Relaxed crystal structures

MoF3 (R-3c), relaxed in PBE:
{"group": "R-3c", "cell": {"a": 5.566, "c": 14.287}, "sites": [["Mo", "6b", 0, 0, 0], ["F", "18e", 0.4138, 0, 0.25]]}

K3MoF6 (Fm-3m), relaxed in PBE:
{"group": "Fm-3m", "cell": {"a": 9.137}, "sites": [["Mo", "4a", 0, 0, 0], ["K", "4b", 0.5, 0.5, 0.5], ["K", "8c", 0.25, 0.25, 0.25], ["F", "24e", 0.2256, 0, 0]]}

Cs2MoF6 (P-3m1), relaxed in PBE:
{"group": "P-3m1", "cell": {"a": 6.426, "c": 5.158}, "sites": [["Mo", "1a", 0, 0, 0], ["Cs", "2d", "1/3", "2/3", 0.7028], ["F", "6i", 0.1493, 0.8507, 0.2086]]}

Cs3MoF6 (P-31c), relaxed in PBE:
{"group": "P-31c", "cell": {"a": 7.082, "c": 12.157}, "sites": [["Mo", "2c", "1/3", "2/3", 0.25], ["Cs", "2a", 0, 0, 0.25], ["Cs", "4f", "1/3", "2/3", 0.5627], ["F", "12i", 0.3315, 0.428, 0.3509]]}

Cs3MoF6 (R-3m), relaxed in PBE:
{"group": "R-3m", "cell": {"a": 11.588, "c": 10.279}, "sites": [["Mo", "3a", 0, 0, 0], ["Cs", "9d", 0.5, 0, 0.5], ["F", "18h", 0.0878, 0.9122, 0.1077]]}

Cs3MoF6 (P-31m), relaxed in PBE:
{"group": "P-31m", "cell": {"a": 7.131, "c": 7.406}, "sites": [["Mo", "1a", 0, 0, 0], ["Cs", "1b", 0, 0, 0.5], ["Cs", "2c", "1/3", "2/3", 0], ["F", "6k", 0.2393, 0, 0.1614]]}

Cs3MoF6 (P21/c), relaxed in PBE:
{"group": "P2_1/n", "cell": {"a": 6.891, "b": 6.948, "c": 9.741, "beta": 88.86}, "sites": [["Mo", "2a", 0, 0, 0], ["Cs", "2d", 0, 0, 0.5], ["Cs", "4e", 0.5101, 0.9661, 0.2523], ["F", "4e", 0.0803, 0.0294, 0.2038], ["F", "4e", 0.763, 0.1785, 0.0396], ["F", "4e", 0.1702, 0.2388, 0.95]]}
